Relaxed structures: Hf6Sb2As

In Hf6Sb2As, every Sb atom was replaced by P, Sn or Bi. Each began in the structure of Hf6Sb2As, and the atoms and the lattice relaxed within its symmetry.

Hf6Sb2As (P-62m), relaxed in PBEsol:
{"group": "P-62m", "cell": {"a": 7.463, "c": 3.802}, "sites": [["As", "1b", 0, 0, 0.5], ["Hf", "3f", 0, 0.7525, 0], ["Hf", "3g", 0, 0.3922, 0.5], ["Sb", "2c", "1/3", "2/3", 0]]}

Hf6Sb2As (P-62m), relaxed in r2SCAN+SOC:
{"group": "P-62m", "cell": {"a": 7.508, "c": 3.835}, "sites": [["As", "1b", 0, 0, 0.5], ["Hf", "3f", 0, 0.753, 0], ["Hf", "3g", 0, 0.3931, 0.5], ["Sb", "2c", "1/3", "2/3", 0]]}

Hf6Sb2As (P-62m), relaxed in HSE06:
{"group": "P-62m", "cell": {"a": 7.497, "c": 3.857}, "sites": [["As", "1b", 0, 0, 0.5], ["Hf", "3f", 0, 0.7541, 0], ["Hf", "3g", 0, 0.3933, 0.5], ["Sb", "2c", "1/3", "2/3", 0]]}

Hf6Sb2As (P-62m), relaxed in HISS+SOC:
{"group": "P-62m", "cell": {"a": 7.476, "c": 3.84}, "sites": [["As", "1b", 0, 0, 0.5], ["Hf", "3f", 0, 0.754, 0], ["Hf", "3g", 0, 0.3938, 0.5], ["Sb", "2c", "1/3", "2/3", 0]]}

Hf6P2As (P-62m), relaxed in PBEsol:
{"group": "P-62m", "cell": {"a": 7.068, "c": 3.713}, "sites": [["As", "1b", 0, 0, 0.5], ["Hf", "3f", 0, 0.7394, 0], ["Hf", "3g", 0, 0.4123, 0.5], ["P", "2c", "1/3", "2/3", 0]]}

Hf6P2As (P-62m), relaxed in r2SCAN+SOC:
{"group": "P-62m", "cell": {"a": 7.115, "c": 3.737}, "sites": [["As", "1b", 0, 0, 0.5], ["Hf", "3f", 0, 0.7398, 0], ["Hf", "3g", 0, 0.4115, 0.5], ["P", "2c", "1/3", "2/3", 0]]}

Hf6P2As (P-62m), relaxed in HSE06:
{"group": "P-62m", "cell": {"a": 7.115, "c": 3.752}, "sites": [["As", "1b", 0, 0, 0.5], ["Hf", "3f", 0, 0.741, 0], ["Hf", "3g", 0, 0.4121, 0.5], ["P", "2c", "1/3", "2/3", 0]]}

Hf6P2As (P-62m), relaxed in HISS+SOC:
{"group": "P-62m", "cell": {"a": 7.09, "c": 3.738}, "sites": [["As", "1b", 0, 0, 0.5], ["Hf", "3f", 0, 0.7413, 0], ["Hf", "3g", 0, 0.4111, 0.5], ["P", "2c", "1/3", "2/3", 0]]}

Hf6Sn2As (P-62m), relaxed in PBEsol:
{"group": "P-62m", "cell": {"a": 7.522, "c": 3.765}, "sites": [["As", "1b", 0, 0, 0.5], ["Hf", "3f", 0, 0.7503, 0], ["Hf", "3g", 0, 0.3923, 0.5], ["Sn", "2c", "1/3", "2/3", 0]]}

Hf6Sn2As (P-62m), relaxed in r2SCAN+SOC:
{"group": "P-62m", "cell": {"a": 7.557, "c": 3.806}, "sites": [["As", "1b", 0, 0, 0.5], ["Hf", "3f", 0, 0.751, 0], ["Hf", "3g", 0, 0.3943, 0.5], ["Sn", "2c", "1/3", "2/3", 0]]}

Hf6Sn2As (P-62m), relaxed in HSE06:
{"group": "P-62m", "cell": {"a": 7.563, "c": 3.818}, "sites": [["As", "1b", 0, 0, 0.5], ["Hf", "3f", 0, 0.7515, 0], ["Hf", "3g", 0, 0.3945, 0.5], ["Sn", "2c", "1/3", "2/3", 0]]}

Hf6Sn2As (P-62m), relaxed in HISS+SOC:
{"group": "P-62m", "cell": {"a": 7.539, "c": 3.805}, "sites": [["As", "1b", 0, 0, 0.5], ["Hf", "3f", 0, 0.7516, 0], ["Hf", "3g", 0, 0.3957, 0.5], ["Sn", "2c", "1/3", "2/3", 0]]}

Hf6Bi2As (P-62m), relaxed in PBEsol:
{"group": "P-62m", "cell": {"a": 7.628, "c": 3.793}, "sites": [["As", "1b", 0, 0, 0.5], ["Bi", "2c", "1/3", "2/3", 0], ["Hf", "3f", 0, 0.7564, 0], ["Hf", "3g", 0, 0.3758, 0.5]]}

Hf6Bi2As (P-62m), relaxed in r2SCAN+SOC:
{"group": "P-62m", "cell": {"a": 7.663, "c": 3.829}, "sites": [["As", "1b", 0, 0, 0.5], ["Bi", "2c", "1/3", "2/3", 0], ["Hf", "3f", 0, 0.757, 0], ["Hf", "3g", 0, 0.3771, 0.5]]}

Hf6Bi2As (P-62m), relaxed in HSE06:
{"group": "P-62m", "cell": {"a": 7.659, "c": 3.849}, "sites": [["As", "1b", 0, 0, 0.5], ["Bi", "2c", "1/3", "2/3", 0], ["Hf", "3f", 0, 0.7579, 0], ["Hf", "3g", 0, 0.3771, 0.5]]}

Hf6Bi2As (P-62m), relaxed in HISS+SOC:
{"group": "P-62m", "cell": {"a": 7.631, "c": 3.831}, "sites": [["As", "1b", 0, 0, 0.5], ["Bi", "2c", "1/3", "2/3", 0], ["Hf", "3f", 0, 0.7578, 0], ["Hf", "3g", 0, 0.379, 0.5]]}

Hf6Bi2As (P-62m), held on the lattice of Hf6Sb2As, relaxed in r2SCAN:
{"group": "P-62m", "cell": {"a": 7.511, "c": 3.841}, "sites": [["As", "1b", 0, 0, 0.5], ["Bi", "2c", "1/3", "2/3", 0], ["Hf", "3f", 0, 0.7573, 0], ["Hf", "3g", 0, 0.3808, 0.5]]}

Hf6Bi2As (P-62m), held on the lattice of Hf6Sb2As, relaxed in PBEsol:
{"group": "P-62m", "cell": {"a": 7.463, "c": 3.802}, "sites": [["As", "1b", 0, 0, 0.5], ["Bi", "2c", "1/3", "2/3", 0], ["Hf", "3f", 0, 0.7567, 0], ["Hf", "3g", 0, 0.3806, 0.5]]}

Hf6Bi2As (P-62m), held on the lattice of Hf6Sb2As, relaxed in r2SCAN+SOC:
{"group": "P-62m", "cell": {"a": 7.508, "c": 3.835}, "sites": [["As", "1b", 0, 0, 0.5], ["Bi", "2c", "1/3", "2/3", 0], ["Hf", "3f", 0, 0.7571, 0], ["Hf", "3g", 0, 0.3814, 0.5]]}

Hf6Bi2As (P-62m), held on the lattice of Hf6Sb2As, relaxed in HSE06:
{"group": "P-62m", "cell": {"a": 7.499, "c": 3.855}, "sites": [["As", "1b", 0, 0, 0.5], ["Bi", "2c", "1/3", "2/3", 0], ["Hf", "3f", 0, 0.7578, 0], ["Hf", "3g", 0, 0.3816, 0.5]]}

Hf6Bi2As (P-62m), held on the lattice of Hf6Sb2As, relaxed in HISS+SOC:
{"group": "P-62m", "cell": {"a": 7.478, "c": 3.836}, "sites": [["As", "1b", 0, 0, 0.5], ["Bi", "2c", "1/3", "2/3", 0], ["Hf", "3f", 0, 0.7578, 0], ["Hf", "3g", 0, 0.383, 0.5]]}
